Relaxed structures: AgGaS2

In AgGaS2, one S atom in 16 (site 2 of 2) was replaced by Cl, Se or Sb. All runs used one cell of 32 atoms, in which the atoms and the lattice relaxed.

AgGaS2 (Pna21), relaxed in r2SCAN+D4:
{"group": "Pna2_1", "cell": {"a": 6.597, "b": 8.005, "c": 6.452}, "sites": [["Ag", "4a", 0.085, 0.1263, 0.9996], ["Ga", "4a", 0.0691, 0.6261, 0.0077], ["S", "4a", 0.0593, 0.6086, 0.6541], ["S", "4a", 0.0995, 0.1399, 0.61]]}

Cl substituting for S (site 2 of 2) in AgGaS2 (Pna21), 1 in 16, spin-polarized, relaxed in HSE06:
32
Lattice="-6.8315 0.1162 -6.4899 6.8288 -0.0548 -6.4867 0.1006 -8.0378 -6.4505" pbc="T T T"
Ga -0.652 -5.015 -16.132
Cl 1.197 -7.127 -15.372
Ga 0.495 -2.928 -12.959
Ag 4.092 -4.96 -12.949
Ag -2.804 -4.885 -12.901
Ag 0.707 -7.025 -12.615
S 2.716 -2.852 -12.309
S -0.675 -1.056 -12.264
S -0.374 -4.825 -11.989
S 3.163 -7.15 -11.941
S -3.7 -7.106 -11.918
Ag 2.78 -2.869 -9.783
Ag -0.955 -1.28 -9.806
Ga -0.371 -4.991 -9.681
Ag -3.993 -2.991 -9.711
Ga -3.506 -7.072 -9.643
Ga 2.966 -6.948 -9.639
S 0.753 -6.875 -9.002
S -2.581 -5.092 -9.025
S 3.92 -5.02 -8.958
S 0.445 -3.071 -8.771
S -6.366 -3.089 -8.736
S 4.05 -0.947 -8.722
S -3.11 -0.707 -8.735
Ga 0.483 -2.97 -6.469
Ga -2.947 -0.933 -6.455
Ag 0.714 -6.959 -6.401
Ga 3.933 -1.024 -6.419
S 2.699 -2.842 -5.776
S -0.724 -1.11 -5.833
S -0.366 -4.83 -5.516
Ag -0.424 -1.077 -3.286

Cl substituting for S (site 2 of 2) in AgGaS2 (Pna21), 1 in 16, spin-polarized, relaxed in PBEsol:
32
Lattice="-6.7357 0.1011 -6.4218 6.7504 -0.0501 -6.4369 0.0985 -7.8791 -6.3978" pbc="T T T"
Ga -0.611 -4.945 -15.972
Cl 1.099 -6.963 -15.241
Ag 4.093 -4.879 -12.857
Ag -2.752 -4.811 -12.78
Ga 0.527 -2.877 -12.84
Ag 0.722 -6.882 -12.539
S 2.737 -2.856 -12.167
S -0.614 -0.997 -12.131
S 3.106 -6.965 -11.863
S -0.388 -4.769 -11.911
S -3.69 -6.938 -11.828
Ag -0.979 -1.319 -9.751
Ag 2.759 -2.827 -9.704
Ga -3.495 -6.912 -9.554
Ga 2.911 -6.802 -9.561
Ga -0.378 -4.897 -9.601
Ag -3.907 -2.885 -9.63
S 0.709 -6.793 -8.904
S -2.582 -4.933 -8.915
S 3.876 -4.894 -8.838
S -6.225 -3.023 -8.67
S 0.478 -2.982 -8.72
S 4.002 -0.949 -8.664
S -3.037 -0.717 -8.651
Ag 0.723 -6.822 -6.396
Ga 0.5 -2.926 -6.414
Ga 3.903 -1 -6.358
Ga -2.885 -0.925 -6.371
S 2.704 -2.83 -5.697
S -0.672 -1.06 -5.741
S -0.358 -4.789 -5.466
Ag -0.459 -1.09 -3.261

Cl substituting for S (site 2 of 2) in AgGaS2 (Pna21), 1 in 16, spin-polarized, relaxed in r2SCAN:
32
Lattice="-6.7876 0.1326 -6.4734 6.7853 -0.0677 -6.4707 0.118 -7.9913 -6.432" pbc="T T T"
Ga -0.648 -5.002 -16.085
Cl 1.181 -7.154 -15.321
Ag 4.071 -4.928 -12.919
Ag -2.802 -4.843 -12.87
Ga 0.499 -2.912 -12.926
Ag 0.725 -6.961 -12.602
S 2.711 -2.849 -12.269
S -0.646 -1.033 -12.226
S -0.38 -4.802 -11.963
S 3.163 -7.105 -11.909
S -3.669 -7.049 -11.881
Ag 2.768 -2.825 -9.762
Ag -0.966 -1.284 -9.786
Ga -0.37 -4.962 -9.657
Ag -3.923 -2.944 -9.689
Ga -3.477 -7.031 -9.609
Ga 2.952 -6.899 -9.613
S 0.744 -6.848 -8.977
S -2.574 -5.044 -8.99
S 3.895 -4.968 -8.931
S -6.298 -3.081 -8.715
S 0.452 -3.049 -8.749
S 4.063 -0.945 -8.699
S -3.09 -0.677 -8.706
Ag 0.733 -6.905 -6.405
Ga 0.486 -2.955 -6.449
Ga 3.924 -1.019 -6.402
Ga -2.923 -0.914 -6.433
S 2.694 -2.832 -5.751
S -0.706 -1.089 -5.818
S -0.355 -4.813 -5.488
Ag -0.383 -1.11 -3.301

Se substituting for S (site 2 of 2) in AgGaS2 (Pna21), 1 in 16, relaxed in HSE06:
32
Lattice="-6.7049 0.0133 -6.5007 6.7037 -0.0137 -6.4994 0.0154 -8.0965 -6.5003" pbc="T T T"
Ga -0.49 -5.029 -16.216
Se 0.656 -7.016 -15.512
Ag 3.933 -5.052 -12.997
Ag -2.762 -5.034 -12.996
Ga 0.463 -3.027 -12.965
Ag 0.605 -7.087 -12.872
S 2.664 -2.902 -12.302
S -0.682 -1.149 -12.319
S -3.703 -7.214 -12.012
S 3.006 -7.228 -11.991
S -0.391 -4.906 -11.992
Ag -3.917 -3.059 -9.75
Ag 2.768 -3.012 -9.755
Ag -0.678 -1.133 -9.791
Ga -3.746 -7.078 -9.716
Ga 2.913 -7.068 -9.697
Ga -0.433 -5.065 -9.696
S 0.71 -6.938 -9.037
S -2.634 -5.193 -9.046
S 4.019 -5.172 -9.048
S -6.299 -3.15 -8.761
S 3.78 -0.886 -8.755
S 0.409 -3.177 -8.746
S -2.999 -0.868 -8.747
Ag 0.613 -7.076 -6.472
Ga 0.46 -3.02 -6.451
Ga -2.89 -1.017 -6.457
Ga 3.816 -1.028 -6.46
S 2.666 -2.896 -5.798
S -0.694 -1.16 -5.784
S -0.39 -4.913 -5.512
Ag -0.547 -0.997 -3.234

Se substituting for S (site 2 of 2) in AgGaS2 (Pna21), 1 in 16, relaxed in PBEsol:
32
Lattice="-6.6419 0.0149 -6.4381 6.6403 -0.0148 -6.4364 0.0171 -7.9299 -6.4372" pbc="T T T"
Ga -0.495 -4.93 -16.055
Se 0.617 -6.927 -15.34
Ag 3.915 -4.958 -12.883
Ag -2.719 -4.942 -12.885
Ag 0.62 -6.927 -12.752
Ga 0.474 -2.964 -12.838
S 2.668 -2.89 -12.153
S -0.646 -1.078 -12.179
S -3.697 -7.028 -11.914
S 2.954 -7.044 -11.89
S -0.417 -4.837 -11.894
Ag -3.884 -2.976 -9.675
Ag 2.73 -2.931 -9.673
Ag -0.713 -1.153 -9.721
Ga -3.728 -6.922 -9.617
Ga 2.873 -6.914 -9.597
Ga -0.442 -4.964 -9.597
S 0.676 -6.842 -8.921
S -2.637 -5.034 -8.929
S 3.956 -5.014 -8.932
S -6.2 -3.055 -8.697
S 0.437 -3.081 -8.679
S -2.95 -0.877 -8.675
S 3.772 -0.894 -8.69
Ag 0.627 -6.914 -6.425
Ga 0.469 -2.957 -6.384
Ga -2.849 -0.996 -6.385
Ga 3.793 -1.009 -6.395
S 2.67 -2.884 -5.718
S -0.658 -1.091 -5.698
S -0.411 -4.847 -5.478
Ag -0.557 -0.997 -3.213

Se substituting for S (site 2 of 2) in AgGaS2 (Pna21), 1 in 16, relaxed in r2SCAN:
32
Lattice="-6.6642 0.0185 -6.4914 6.6617 -0.0187 -6.4889 0.0209 -8.0624 -6.4902" pbc="T T T"
Ga -0.485 -5.012 -16.188
Se 0.634 -7.01 -15.486
Ag -2.754 -5.014 -12.986
Ag 3.904 -5.036 -12.982
Ag 0.606 -7.043 -12.854
Ga 0.465 -3.015 -12.946
S 2.66 -2.901 -12.275
S -0.662 -1.131 -12.301
S -3.678 -7.175 -11.989
S 2.992 -7.195 -11.969
S -0.395 -4.887 -11.972
Ag -0.699 -1.168 -9.796
Ga -3.729 -7.045 -9.697
Ga 2.895 -7.036 -9.679
Ga -0.432 -5.043 -9.68
Ag -3.872 -3.034 -9.746
Ag 2.761 -2.987 -9.748
S 0.696 -6.919 -9.02
S -2.627 -5.159 -9.024
S 3.986 -5.138 -9.028
S 0.417 -3.162 -8.729
S -6.245 -3.133 -8.749
S -2.985 -0.859 -8.727
S 3.766 -0.883 -8.741
Ag 0.617 -7.031 -6.475
Ga 0.461 -3.009 -6.438
Ga -2.868 -1.007 -6.441
Ga 3.799 -1.023 -6.45
S 2.663 -2.893 -5.783
S -0.676 -1.145 -5.771
S -0.388 -4.898 -5.501
Ag -0.532 -1.009 -3.24

Sb substituting for S (site 2 of 2) in AgGaS2 (Pna21), 1 in 16, spin-polarized, relaxed in HSE06:
32
Lattice="-6.7809 0.0603 -6.4744 6.8022 -0.0147 -6.4964 0.0553 -8.1033 -6.4574" pbc="T T T"
Ga -0.498 -4.967 -16.173
Sb 0.638 -7.129 -15.353
Ag -2.754 -4.976 -12.971
Ag 4.024 -5.008 -12.971
Ga 0.509 -2.988 -12.953
Ag 0.623 -7.181 -12.59
S 2.711 -2.869 -12.291
S -0.67 -1.117 -12.275
S -3.657 -7.179 -11.971
S 3.105 -7.214 -11.966
S -0.351 -4.883 -11.98
Ag -0.841 -1.245 -9.776
Ga 3.004 -7.012 -9.661
Ga -0.37 -5.037 -9.669
Ag -3.936 -3.085 -9.721
Ag 2.822 -2.897 -9.744
Ga -3.705 -7.052 -9.65
S 4.052 -5.081 -9.057
S 0.799 -6.891 -8.989
S -2.562 -5.153 -9.026
S 3.967 -0.861 -8.754
S -6.332 -3.085 -8.744
S 0.472 -3.142 -8.74
S -3.101 -0.811 -8.736
Ga 3.892 -1.024 -6.472
Ag 0.7 -7.078 -6.376
Ga 0.488 -3.023 -6.443
Ga -2.929 -0.986 -6.45
S 2.707 -2.878 -5.8
S -0.745 -1.223 -5.729
S -0.385 -4.906 -5.521
Ag -0.453 -0.948 -3.184

Sb substituting for S (site 2 of 2) in AgGaS2 (Pna21), 1 in 16, spin-polarized, relaxed in PBEsol:
32
Lattice="-6.7136 0.0553 -6.4181 6.723 -0.0278 -6.4279 0.0547 -7.9443 -6.4059" pbc="T T T"
Ga -0.499 -4.909 -16.014
Sb 0.567 -7.08 -15.159
Ag -2.718 -4.895 -12.879
Ag 3.992 -4.927 -12.864
Ga 0.515 -2.956 -12.845
Ag 0.632 -7.043 -12.454
S -0.641 -1.075 -12.161
S 2.701 -2.88 -12.14
S -3.649 -7.003 -11.886
S 3.055 -7.043 -11.87
S -0.395 -4.834 -11.889
Ag -3.868 -2.989 -9.66
Ag 2.762 -2.817 -9.659
Ag -0.891 -1.266 -9.736
Ga -3.726 -6.907 -9.564
Ga 2.96 -6.855 -9.565
Ga -0.394 -4.949 -9.577
S 0.765 -6.794 -8.867
S -2.582 -5.01 -8.922
S 3.984 -4.921 -8.95
S 0.476 -3.051 -8.683
S -6.209 -3.01 -8.704
S 3.948 -0.872 -8.697
S -3.061 -0.821 -8.659
Ga 0.491 -2.98 -6.385
Ga -2.892 -0.973 -6.373
Ga 3.854 -1.013 -6.418
Ag 0.712 -6.936 -6.328
S 2.705 -2.878 -5.729
S -0.717 -1.182 -5.635
S -0.406 -4.86 -5.492
Ag -0.444 -0.942 -3.161

Sb substituting for S (site 2 of 2) in AgGaS2 (Pna21), 1 in 16, spin-polarized, relaxed in r2SCAN:
32
Lattice="-6.7487 0.0607 -6.4638 6.7594 -0.0253 -6.4749 0.0564 -8.072 -6.4476" pbc="T T T"
Ga -0.498 -4.973 -16.131
Sb 0.6 -7.144 -15.294
Ag -2.762 -4.954 -12.955
Ag 3.991 -4.991 -12.941
Ga 0.501 -2.993 -12.933
Ag 0.614 -7.16 -12.55
S 2.692 -2.879 -12.252
S -0.662 -1.117 -12.256
S -0.37 -4.877 -11.958
S 3.091 -7.185 -11.938
S -3.638 -7.144 -11.946
Ag -0.87 -1.262 -9.778
Ga -0.379 -5.018 -9.65
Ag -3.885 -3.067 -9.71
Ag 2.803 -2.868 -9.723
Ga -3.711 -7.027 -9.627
Ga 2.986 -6.977 -9.637
S 0.786 -6.866 -8.962
S -2.565 -5.13 -9
S 4.018 -5.044 -9.035
S -6.284 -3.076 -8.741
S 0.466 -3.127 -8.723
S 3.962 -0.862 -8.736
S -3.102 -0.809 -8.711
Ga 3.871 -1.023 -6.461
Ag 0.705 -7.054 -6.369
Ga 0.482 -3.025 -6.43
Ga -2.919 -0.983 -6.43
S 2.695 -2.876 -5.782
S -0.744 -1.229 -5.706
S -0.384 -4.906 -5.511
Ag -0.417 -0.944 -3.189

Sb substituting for S (site 2 of 2) in AgGaS2 (Pna21), 1 in 16, spin-polarized, relaxed in r2SCAN+D4:
32
Lattice="-6.7145 0.0623 -6.4377 6.7223 -0.0286 -6.4459 0.058 -8.0354 -6.4211" pbc="T T T"
Ga -0.494 -4.956 -16.062
Sb 0.586 -7.126 -15.222
Ag 3.969 -4.966 -12.884
Ag -2.753 -4.927 -12.905
Ga 0.497 -2.985 -12.882
Ag 0.61 -7.133 -12.487
S 2.677 -2.873 -12.196
S -0.655 -1.112 -12.204
S -3.617 -7.105 -11.896
S 3.078 -7.149 -11.889
S -0.373 -4.862 -11.911
Ag -3.854 -3.049 -9.675
Ag 2.789 -2.845 -9.682
Ag -0.884 -1.27 -9.741
Ga -3.698 -6.994 -9.585
Ga 2.971 -6.94 -9.596
Ga -0.38 -4.995 -9.611
S -2.557 -5.102 -8.958
S 3.995 -5.011 -8.997
S 0.781 -6.834 -8.919
S -6.244 -3.062 -8.711
S 0.465 -3.11 -8.689
S 3.95 -0.857 -8.702
S -3.098 -0.803 -8.673
Ga 0.479 -3.016 -6.404
Ga -2.907 -0.977 -6.401
Ga 3.852 -1.018 -6.435
Ag 0.704 -7.028 -6.344
S 2.684 -2.865 -5.757
S -0.741 -1.228 -5.678
S -0.38 -4.894 -5.49
Ag -0.4 -0.941 -3.179
